Relaxed surfaces of Y4Ga2O9 (P21/c)

Miller indices refer to the conventional cell with roughly a = 7.5 Å, b = 10.7 Å, c = 11.4 Å, beta = 108.2°. A slab's termination, or an adsorbate's site, needn't be the most stable one. Unless it was free, the lattice is the bulk crystal's, which may come from another functional.

A (20-1) slab (24 Ga, 108 O and 48 Y atoms), relaxed in r2SCAN:
180
Lattice="10.5874 0 0 0 21.5324 0 0 0 27.0235" pbc="T T F"
O 3.58 10.508 7.508
O 2.662 17.344 7.813
O 2.412 13.766 7.938
Ga 3.572 12.275 7.987
Ga 3.325 1.206 8.067
O 2.363 2.726 8.057
O 4.904 6.404 8.095
Y 4.124 8.568 8.13
O 5.102 13.277 8.061
O 4.953 2.014 8.183
O 2.831 21.047 8.164
Y 4.128 4.317 8.277
Y 3.95 15.404 8.281
O 5.392 17.259 8.279
Y 4.076 18.957 8.25
O 2.338 8.238 9.256
O 2.555 5.016 9.534
O 7.936 7.925 9.453
Ga 1.824 17.391 9.462
O 7.946 14.912 9.598
O 7.54 11.247 9.666
O 2.87 11.906 9.743
Y 6.49 13.197 9.773
O 5.348 20.112 9.79
Y 1.114 3.196 9.861
Y 6.384 6.463 9.85
O 5.335 8.806 9.922
Ga 7.128 9.514 9.891
Y 1.333 13.698 9.923
Y 6.682 16.733 9.946
O 0.347 18.348 9.891
Ga 7.122 20.196 9.877
O 7.787 0.294 10.014
O 0.43 1.136 10.013
Y 6.278 2.005 9.97
O 5.429 4.223 9.977
Ga 1.721 6.628 9.955
Y 1.417 10.222 9.99
Y 1.284 20.541 9.969
O 10.575 6.359 10.144
O 0.075 11.893 10.05
O 5.2 15.064 10.09
O 2.458 15.76 10.062
O 7.939 18.658 10.053
O 2.927 18.826 10.086
O 7.896 2.714 11.192
Ga 8.773 14.823 11.263
O 2.627 2.927 11.398
O 7.967 5.818 11.411
Y 9.38 7.623 11.439
O 2.778 21.247 11.43
Y 9.416 0.96 11.549
Y 9.133 11.421 11.55
Ga 3.574 11.984 11.453
O 10.556 14.6 11.53
O 2.626 6.706 11.594
O 7.888 9.445 11.601
O 0.12 9.489 11.59
Y 9.537 18.32 11.604
O 10.473 3.564 11.739
Y 3.939 4.798 11.736
O 5.286 12.436 11.662
Y 4.269 19.436 11.738
O 5.23 1.586 11.786
Ga 8.771 4.23 11.758
O 5.336 6.582 11.79
O 2.827 10.321 11.836
Y 3.971 15.386 11.836
O 5.22 17.4 11.758
O 10.471 20.468 11.763
Ga 3.441 1.34 11.873
Y 4.103 8.443 11.895
O 7.908 13.299 11.881
O 2.59 13.483 11.899
O 8.125 16.446 11.914
O 7.997 18.9 13.202
O 7.808 0.53 13.336
Ga 1.789 6.601 13.277
Ga 7.136 9.429 13.284
O 2.423 15.92 13.321
O 2.692 19.15 13.288
O 0.023 6.931 13.386
O 0.072 11.923 13.413
Y 6.491 2.383 13.498
Y 1.197 3.095 13.526
O 8.009 4.117 13.463
O 5.231 4.232 13.464
Y 6.659 6.051 13.532
O 5.363 9.136 13.505
Y 1.282 9.98 13.537
Y 1.054 14.032 13.459
Y 6.576 17.03 13.487
O 0.069 17.874 13.519
Y 1.365 20.959 13.492
O 10.524 1.246 13.56
O 2.716 1.361 13.56
Y 6.348 12.978 13.564
O 5.366 15.087 13.61
O 5.317 20.079 13.637
O 2.514 4.948 13.687
O 7.986 7.86 13.736
O 7.717 11.09 13.703
Ga 1.842 17.582 13.739
Ga 7.083 20.409 13.746
O 2.703 8.11 13.821
O 2.832 10.564 15.11
O 7.883 13.527 15.125
O 2.614 13.712 15.142
Y 9.397 18.567 15.129
O 10.524 3.892 15.238
Ga 8.735 4.138 15.15
Y 9.265 11.624 15.188
O 8.121 16.689 15.188
O 0.042 20.428 15.234
Y 9.232 0.68 15.287
Ga 3.477 1.248 15.265
O 5.179 1.914 15.284
O 5.177 6.542 15.26
Y 9.562 7.574 15.286
O 10.514 9.61 15.265
Y 4.243 8.69 15.419
O 10.58 14.574 15.362
O 5.413 17.522 15.433
O 2.595 17.565 15.422
O 7.92 20.304 15.429
Y 4.122 4.518 15.475
O 5.262 12.41 15.493
Y 3.839 15.59 15.473
O 7.92 2.551 15.625
O 8.071 5.763 15.594
Ga 8.868 15.027 15.57
Y 4.086 19.387 15.584
O 2.673 21.193 15.612
O 2.602 2.764 15.831
Ga 3.48 12.187 15.76
O 8.22 8.184 16.938
O 10.493 11.946 16.933
O 5.282 20.651 16.879
O 0.135 1.255 17.046
O 5.724 4.342 17.011
O 2.493 5.184 17.009
O 2.645 8.352 16.97
O 7.752 11.251 16.962
O 5.369 15.118 16.973
Y 6.711 16.788 17.033
Y 0.984 3.473 17.054
Y 6.578 6.469 17.055
Ga 1.828 6.814 17.146
O 5.641 8.662 17.133
Y 1.388 10.277 17.077
Y 6.627 13.313 17.1
Ga 1.834 17.496 17.132
O 0.041 18.204 17.102
Ga 7.015 20.383 17.069
Y 6.407 2.282 17.163
O 0.054 6.899 17.233
Y 1.091 20.548 17.173
Y 1.196 13.813 17.251
O 8.164 15.104 17.28
O 2.652 12.098 17.425
O 2.247 15.763 17.358
O 7.848 0.462 17.49
Ga 7.118 9.619 17.561
O 2.642 19.086 17.571
O 7.632 18.772 17.768
Y 9.421 1.161 18.746
O 0.099 9.751 18.744
Y 9.244 11.607 18.742
O 10.247 3.464 18.841
Y 9.369 8.054 18.773
O 8.125 5.963 18.86
Y 9.418 18.442 18.894
O 10.197 20.606 18.928
O 7.657 2.752 18.967
Ga 8.619 4.272 18.956
O 10.395 13.733 18.963
Ga 8.866 14.735 19.036
O 7.706 13.244 19.085
O 7.956 9.667 19.21
O 8.874 16.502 19.516
